Relaxed crystal structures

ZrP2 (P4/nmm), relaxed in r2SCAN:
{"group": "P4/nmm", "origin": 2, "cell": {"a": 3.567, "c": 7.968}, "sites": [["Zr", "2c", 0.25, 0.25, 0.2671], ["P", "2a", 0.75, 0.25, 0], ["P", "2c", 0.25, 0.25, 0.6163]]}

ZrSb2 (P4/nmm), relaxed in r2SCAN:
{"group": "P4/nmm", "origin": 2, "cell": {"a": 4.13, "c": 8.652}, "sites": [["Zr", "2c", 0.25, 0.25, 0.2641], ["Sb", "2a", 0.75, 0.25, 0], ["Sb", "2c", 0.25, 0.25, 0.6169]]}

ZrP2 (C2/m), relaxed in r2SCAN:
{"group": "C2/m", "cell": {"a": 9.16, "b": 3.597, "c": 7.135, "beta": 113.56}, "sites": [["Zr", "4i", 0.1839, 0, 0.1913], ["P", "4i", 0.4575, 0, 0.1291], ["P", "4i", 0.1267, 0, 0.5306]]}

ZrP2 (I4/mcm), relaxed in r2SCAN:
{"group": "I4/mcm", "cell": {"a": 5.621, "c": 6.648}, "sites": [["Zr", "4a", 0, 0, 0.25], ["P", "8h", 0.1366, 0.6366, 0]]}

ZrAs2 (I4/mcm), relaxed in r2SCAN:
{"group": "I4/mcm", "cell": {"a": 5.912, "c": 6.804}, "sites": [["Zr", "4a", 0, 0, 0.25], ["As", "8h", 0.144, 0.644, 0]]}

ZrAs2 (Pnnm), relaxed in r2SCAN:
{"group": "Pnnm", "cell": {"a": 9.404, "b": 13.869, "c": 3.635}, "sites": [["Zr", "4g", 0.011, 0.2471, 0], ["Zr", "4g", 0.1747, 0.9946, 0], ["As", "4g", 0.1071, 0.4421, 0], ["As", "4g", 0.2834, 0.8068, 0], ["As", "4g", 0.3192, 0.1721, 0], ["As", "4g", 0.4925, 0.6002, 0]]}
